Relaxed structures: P42/nmc ZrO2(100) on Pnma SnSe(100)

4 cells of ZrO2(100) on 4 of SnSe(100), with [011] along [011]; the film is strained by +4.2% and −2.8% in the plane and +0.0% along its normal. The learned potential PET-MAD placed the film on the substrate, for up to three pairs of terminations. DFT then relaxed up to 6 Å on each side of the interface, with the rest of the substrate held and the rest of the film rigid, and the same atoms of each slab alone.

The interface (88 O, 32 Se, 32 Sn and 44 Zr atoms), relaxed in r2SCAN+rVV10:
196
Lattice="4.1122 4.6081 0 -8.2244 9.2161 0 0 0 56" pbc="T T F"
Sn -1.044 4.126 7.503
Sn 3.068 4.126 7.503
Sn -5.156 8.734 7.503
Sn -1.044 8.734 7.503
Se 1.012 2.27 7.808
Se -3.1 6.878 7.808
Se 1.012 6.878 7.808
Se -3.1 11.486 7.808
Se -1.045 4.575 10.205
Se 3.067 4.576 10.205
Se -5.158 9.184 10.205
Se -1.046 9.184 10.205
Sn 1.01 1.81 10.507
Sn -3.103 6.418 10.507
Sn 1.01 6.418 10.507
Sn -3.103 11.026 10.507
Sn -1.028 2.869 13.267
Sn -5.14 7.477 13.267
Sn -1.028 7.477 13.267
Sn -5.14 12.085 13.267
Se -3.084 4.697 13.602
Se 1.028 4.697 13.602
Se -7.196 9.305 13.602
Se -3.084 9.305 13.602
Se -1.028 2.393 15.991
Se -5.14 7.001 15.991
Se -1.028 7.001 15.991
Se -5.14 11.609 15.991
Sn -3.084 5.173 16.327
Sn 1.028 5.173 16.327
Sn -7.196 9.781 16.327
Sn -3.084 9.781 16.327
Sn -1.028 4.043 19.009
Sn 3.084 4.043 19.009
Sn -5.14 8.651 19.009
Sn -1.028 8.651 19.009
Se 1.028 2.216 19.345
Se -3.084 6.824 19.345
Se 1.028 6.824 19.345
Se -3.084 11.432 19.345
Se -1.028 4.52 21.734
Se 3.084 4.52 21.734
Se -5.14 9.128 21.734
Se -1.028 9.128 21.734
Sn 1.028 1.739 22.07
Sn -3.084 6.347 22.07
Sn 1.028 6.347 22.07
Sn -3.084 10.956 22.07
Sn -1.058 7.638 24.669
Sn -5.032 7.929 24.687
Sn -4.959 12.127 24.838
Sn -1.195 2.647 24.936
Se -2.94 9.595 24.925
Se 0.893 4.412 24.962
Se -7.219 9.51 25.079
Se -3.08 4.776 25.165
Se -0.918 7.069 27.34
Sn 0.55 4.744 27.614
Sn -3.087 5.654 27.709
Se -4.81 11.757 27.736
Se -1.467 1.876 27.778
Se -4.579 7.915 27.763
Sn -2.616 10.045 28.108
Sn -7.45 9.464 28.262
O -3.171 10.058 30.206
O -4.143 13.662 30.299
O 1.475 4.116 30.443
O 0.31 7.489 30.435
O -1.319 3.51 30.523
O -4.805 6.208 30.471
O -2.38 6.847 30.462
O -5.699 9.797 30.493
Zr 1.887 6.2 30.62
Zr -4.255 8.21 30.625
Zr -5.315 11.86 30.577
Zr -3.2 4.857 30.724
Zr -1.127 7.11 32.047
Zr -7.169 9.408 32.049
Zr -2.133 10.5 32.005
Zr -0.014 3.701 32.069
O -0.963 1.543 32.191
O 1.534 2.247 32.168
O 0.523 5.737 32.238
O -5.655 7.919 32.194
O -4.059 11.88 32.16
O -2.005 5.096 32.33
O -3.072 8.53 32.255
O -0.499 9.12 32.306
O -0.748 3.429 33.991
O -1.838 6.978 34.029
O -7.957 9.182 33.98
O -5.47 9.875 34.032
O -2.855 10.396 34.008
O 1.771 4.114 34.07
Zr -3.032 5.005 34.133
Zr 2.154 6.144 34.078
O -4.434 6.44 34.131
O 0.753 7.581 34.149
Zr -4.024 8.449 34.115
Zr -5.025 11.893 34.075
O -0.895 1.668 35.821
O 1.696 2.23 35.822
Zr 0.216 3.658 35.821
O -1.923 5.124 35.821
O 0.668 5.686 35.822
Zr -0.812 7.114 35.821
O -5.5 7.99 35.822
O -2.951 8.58 35.821
O -0.36 9.142 35.822
Zr -6.981 9.418 35.821
Zr -1.84 10.57 35.821
O -3.979 12.036 35.821
O -0.801 3.502 37.619
O 1.748 4.09 37.618
Zr -2.938 4.967 37.62
Zr 2.203 6.119 37.62
O -4.42 6.395 37.618
O -1.829 6.958 37.619
O 0.72 7.547 37.618
Zr -3.966 8.424 37.62
O -7.998 9.262 37.619
O -5.448 9.851 37.618
O -2.857 10.414 37.619
Zr -4.994 11.88 37.62
O -0.895 1.668 39.416
O 1.696 2.23 39.417
Zr 0.216 3.658 39.417
O -1.923 5.124 39.416
O 0.668 5.686 39.417
Zr -0.812 7.114 39.417
O -5.5 7.99 39.417
O -2.951 8.58 39.416
O -0.36 9.142 39.417
Zr -6.981 9.418 39.417
Zr -1.84 10.57 39.417
O -3.979 12.036 39.416
O -0.801 3.502 41.214
O 1.748 4.09 41.213
Zr -2.938 4.967 41.215
Zr 2.203 6.119 41.215
O -4.42 6.395 41.213
O -1.829 6.958 41.214
O 0.72 7.547 41.213
Zr -3.966 8.424 41.215
O -7.998 9.262 41.214
O -5.448 9.851 41.213
O -2.857 10.414 41.214
Zr -4.994 11.88 41.215
O -0.895 1.668 43.012
O 1.696 2.23 43.012
Zr 0.216 3.658 43.012
O -1.923 5.124 43.012
O 0.668 5.686 43.012
Zr -0.812 7.114 43.012
O -5.5 7.99 43.012
O -2.951 8.58 43.012
O -0.36 9.142 43.012
Zr -6.981 9.418 43.012
Zr -1.84 10.57 43.012
O -3.979 12.036 43.012
O 1.757 4.135 44.693
Zr -3.016 5.01 44.695
Zr 2.125 6.162 44.695
O -4.411 6.439 44.693
O 0.729 7.591 44.693
Zr -4.044 8.466 44.695
O -5.439 9.895 44.693
Zr -5.072 11.922 44.695
O -0.765 3.437 44.859
O -1.793 6.893 44.859
O -7.961 9.197 44.859
O -2.821 10.349 44.859
O -1.118 1.54 46.612
O -2.146 4.996 46.612
O -3.174 8.452 46.612
O -4.202 11.908 46.612
O 1.403 2.182 46.672
O 0.375 5.638 46.672
O -5.794 7.942 46.672
O -0.654 9.094 46.672
Zr -0.233 3.602 46.917
Zr -1.261 7.058 46.917
Zr -7.43 9.362 46.917
Zr -2.289 10.514 46.917
Zr -3.398 4.816 48.169
Zr 1.742 5.968 48.169
Zr -4.426 8.272 48.169
Zr -5.454 11.728 48.169
O -1.514 3.316 48.467
O 1.2 3.947 48.503
O 3.627 4.468 48.467
O -4.968 6.251 48.503
O -2.542 6.772 48.467
O 0.172 7.403 48.503
O -5.996 9.707 48.503
O -3.57 10.228 48.467

The strained slab of P42/nmc ZrO2(100) alone (88 O and 44 Zr atoms), relaxed in r2SCAN+rVV10:
132
Lattice="4.1122 4.6081 0 -8.2244 9.2161 0 0 0 32" pbc="T T F"
O 1.193 3.96 6.933
O -4.975 6.263 6.933
O 0.165 7.415 6.932
O -6.003 9.719 6.933
O -1.511 3.325 6.967
O 3.63 4.476 6.967
O -2.539 6.78 6.967
O -3.567 10.237 6.967
Zr -3.386 4.827 7.256
Zr 1.754 5.98 7.256
Zr -4.415 8.284 7.256
Zr -5.442 11.74 7.256
Zr -0.225 3.623 8.514
Zr -1.253 7.079 8.514
Zr -7.421 9.383 8.514
Zr -2.281 10.535 8.514
O -1.087 1.56 8.802
O 1.433 2.204 8.769
O -2.115 5.016 8.803
O 0.405 5.66 8.77
O -5.763 7.964 8.769
O -3.144 8.472 8.802
O -0.623 9.115 8.769
O -4.171 11.928 8.803
O -0.778 3.455 10.562
O -1.806 6.911 10.562
O -7.974 9.216 10.562
O -2.834 10.367 10.562
O 1.754 4.138 10.721
Zr -3.016 5.008 10.715
Zr 2.124 6.16 10.715
O -4.414 6.442 10.721
O 0.726 7.594 10.721
Zr -4.044 8.464 10.715
O -5.442 9.898 10.721
Zr -5.072 11.921 10.715
O -0.897 1.677 12.404
O 1.694 2.24 12.405
Zr 0.214 3.668 12.404
O -1.925 5.134 12.404
O 0.666 5.696 12.405
Zr -0.814 7.124 12.404
O -5.502 8 12.405
O -2.953 8.59 12.404
O -0.362 9.152 12.405
Zr -6.982 9.428 12.404
Zr -1.842 10.58 12.404
O -3.981 12.046 12.404
O -0.803 3.511 14.202
O 1.747 4.1 14.201
Zr -2.939 4.977 14.203
Zr 2.201 6.129 14.203
O -4.422 6.404 14.201
O -1.831 6.967 14.202
O 0.719 7.556 14.201
Zr -3.967 8.433 14.203
O -7.999 9.271 14.202
O -5.45 9.86 14.201
O -2.859 10.423 14.202
Zr -4.995 11.889 14.203
O -0.897 1.677 15.999
O 1.694 2.24 16
Zr 0.214 3.668 16
O -1.925 5.134 15.999
O 0.666 5.696 16
Zr -0.814 7.124 16
O -5.502 8 16
O -2.953 8.59 15.999
O -0.362 9.152 16
Zr -6.982 9.428 16
Zr -1.842 10.58 16
O -3.981 12.046 15.999
O -0.803 3.511 17.797
O 1.747 4.1 17.796
Zr -2.939 4.977 17.798
Zr 2.201 6.129 17.798
O -4.422 6.404 17.796
O -1.831 6.967 17.797
O 0.719 7.556 17.796
Zr -3.967 8.433 17.798
O -7.999 9.271 17.797
O -5.45 9.86 17.796
O -2.859 10.423 17.797
Zr -4.995 11.889 17.798
O -0.897 1.677 19.595
O 1.694 2.24 19.595
Zr 0.214 3.668 19.595
O -1.925 5.134 19.595
O 0.666 5.696 19.595
Zr -0.814 7.124 19.595
O -5.502 8 19.595
O -2.953 8.59 19.595
O -0.362 9.152 19.595
Zr -6.982 9.428 19.595
Zr -1.842 10.58 19.595
O -3.981 12.046 19.595
O 1.756 4.144 21.276
Zr -3.017 5.019 21.278
Zr 2.123 6.171 21.278
O -4.412 6.448 21.276
O 0.728 7.6 21.276
Zr -4.045 8.475 21.278
O -5.441 9.904 21.276
Zr -5.073 11.931 21.278
O -0.766 3.446 21.442
O -1.794 6.903 21.442
O -7.963 9.207 21.442
O -2.822 10.358 21.442
O -1.119 1.55 23.195
O -2.147 5.006 23.195
O -3.176 8.462 23.195
O -4.204 11.918 23.195
O 1.401 2.191 23.255
O 0.373 5.647 23.255
O -5.795 7.951 23.255
O -0.655 9.103 23.255
Zr -0.235 3.611 23.5
Zr -1.263 7.067 23.5
Zr -7.431 9.371 23.5
Zr -2.291 10.523 23.5
Zr -3.399 4.826 24.752
Zr 1.741 5.978 24.752
Zr -4.427 8.282 24.752
Zr -5.455 11.738 24.752
O -1.515 3.325 25.049
O 3.625 4.477 25.049
O -2.543 6.782 25.049
O -3.571 10.238 25.049
O 1.199 3.956 25.086
O -4.97 6.26 25.086
O 0.171 7.412 25.086
O -5.998 9.716 25.086
